Relaxed point defects in Zr3N4 (Pnma)

Each is one defect in a periodic cell, named by the atoms that it adds and removes. Nearby atoms may have rearranged, and its site needn't be the most stable one. Unless it was free, the lattice is the bulk crystal's, which may come from another functional.

One interstitial Mg atom (MgN48Zr36), relaxed in r2SCAN with the lattice free:
85
Lattice="-0.0001 -9.8156 0 9.9023 9.8156 0.0221 0.0245 19.6311 10.8472" pbc="T T T"
N 8.515 0.821 0.208
N 8.515 4.084 0.208
N 8.506 7.361 0.164
N 5.969 -0.82 0.333
N 5.971 2.453 0.34
N 5.969 5.725 0.333
Zr 0.708 -2.455 1.042
Zr 3.904 -0.806 1.033
Zr 3.896 2.453 1.019
Zr 3.905 5.711 1.033
Zr 0.693 -5.703 1.371
Zr 0.693 0.793 1.371
Zr 7.675 2.453 1.59
Zr 7.68 5.739 1.599
Zr 7.681 8.982 1.599
N 2.599 0.815 2.349
N 2.599 4.09 2.349
N 2.462 -2.455 2.427
N 9.759 5.799 2.455
N 9.758 8.922 2.455
N 9.811 12.268 2.454
N 4.878 2.453 3.002
N 4.885 5.716 3.012
N 4.885 9.005 3.012
N 7.564 4.085 3.143
N 7.514 7.36 3.098
N 7.564 10.637 3.143
Mg 0.682 -2.455 3.618
Zr 2.697 2.452 3.826
Zr 2.881 5.653 3.916
Zr 2.881 9.066 3.916
Zr 5.685 4.051 4.099
Zr 5.677 7.36 4.095
Zr 5.685 10.669 4.099
Zr 8.893 12.268 4.419
Zr 8.662 9.091 4.486
Zr 8.662 15.445 4.486
N 1.024 5.783 5.014
N 1.023 8.938 5.014
N 1.049 2.453 5.102
N 3.58 4.084 5.264
N 3.665 7.361 5.272
N 3.58 10.637 5.264
N 6.447 9.01 5.615
N 6.364 12.268 5.627
N 6.447 15.526 5.615
N 8.88 17.176 5.708
N 8.908 10.662 5.801
N 8.909 13.875 5.8
Zr 1.092 4.114 6.421
Zr 1.092 10.607 6.421
Zr 1.058 7.36 6.487
Zr 4.298 8.991 6.818
Zr 4.264 12.268 6.803
Zr 4.298 15.545 6.818
Zr 7.268 17.176 7.036
Zr 7.223 10.652 7.057
Zr 7.223 13.885 7.056
N 2.373 8.989 7.703
N 2.37 12.268 7.727
N 2.374 15.548 7.703
N 5.072 10.635 7.881
N 5.072 13.902 7.881
N 5.048 17.176 7.912
N 0.112 7.36 8.387
N 0.137 10.635 8.405
N 0.137 13.902 8.405
N 7.327 15.54 8.533
N 7.327 18.812 8.533
N 7.337 22.084 8.551
Zr 2.332 17.176 9.206
Zr 2.245 10.646 9.274
Zr 2.245 13.89 9.274
Zr 9.209 18.833 9.487
Zr 9.234 22.084 9.537
Zr 9.209 25.335 9.487
Zr 6.027 17.176 9.868
Zr 6.015 20.448 9.864
Zr 6.015 23.72 9.864
N 3.944 13.91 10.549
N 3.944 20.442 10.549
N 1.418 15.532 10.632
N 3.931 17.176 10.579
N 1.417 18.82 10.632
N 1.427 12.268 10.677
